Relaxed crystal structures

Cu3AlSe4 (I-42m), relaxed in r2SCAN:
{"group": "I-42m", "cell": {"a": 5.478, "c": 11.156}, "sites": [["Cu", "2a", 0, 0, 0], ["Cu", "4d", 0, 0.5, 0.25], ["Al", "2b", 0, 0, 0.5], ["Se", "8i", 0.2481, 0.2481, 0.1257]]}

Cu3GeS4 (I-42m), relaxed in r2SCAN:
{"group": "I-42m", "cell": {"a": 5.235, "c": 10.501}, "sites": [["Cu", "2a", 0, 0, 0], ["Cu", "4d", 0, 0.5, 0.25], ["Ge", "2b", 0, 0, 0.5], ["S", "8i", 0.2483, 0.2483, 0.3747]]}

Cu3SbS4 (I-42m), relaxed in r2SCAN:
{"group": "I-42m", "cell": {"a": 5.368, "c": 10.74}, "sites": [["Cu", "2a", 0, 0, 0], ["Cu", "4d", 0, 0.5, 0.25], ["Sb", "2b", 0, 0, 0.5], ["S", "8i", 0.238, 0.238, 0.1318]]}

Cu3GaSe4 (I-42m), relaxed in r2SCAN:
{"group": "I-42m", "cell": {"a": 5.486, "c": 11.144}, "sites": [["Cu", "2a", 0, 0, 0], ["Cu", "4d", 0, 0.5, 0.25], ["Ga", "2b", 0, 0, 0.5], ["Se", "8i", 0.2459, 0.2459, 0.1268]]}

Cu3BSe4 (I-42m), relaxed in r2SCAN:
{"group": "I-42m", "cell": {"a": 5.302, "c": 10.548}, "sites": [["Cu", "2a", 0, 0, 0], ["Cu", "4d", 0, 0.5, 0.25], ["B", "2b", 0, 0, 0.5], ["Se", "8i", 0.2247, 0.2247, 0.3857]]}

Cu3BS4 (I-42m), relaxed in r2SCAN:
{"group": "I-42m", "cell": {"a": 5.01, "c": 9.983}, "sites": [["Cu", "2a", 0, 0, 0], ["Cu", "4d", 0, 0.5, 0.25], ["B", "2b", 0, 0, 0.5], ["S", "8i", 0.2215, 0.2215, 0.3872]]}
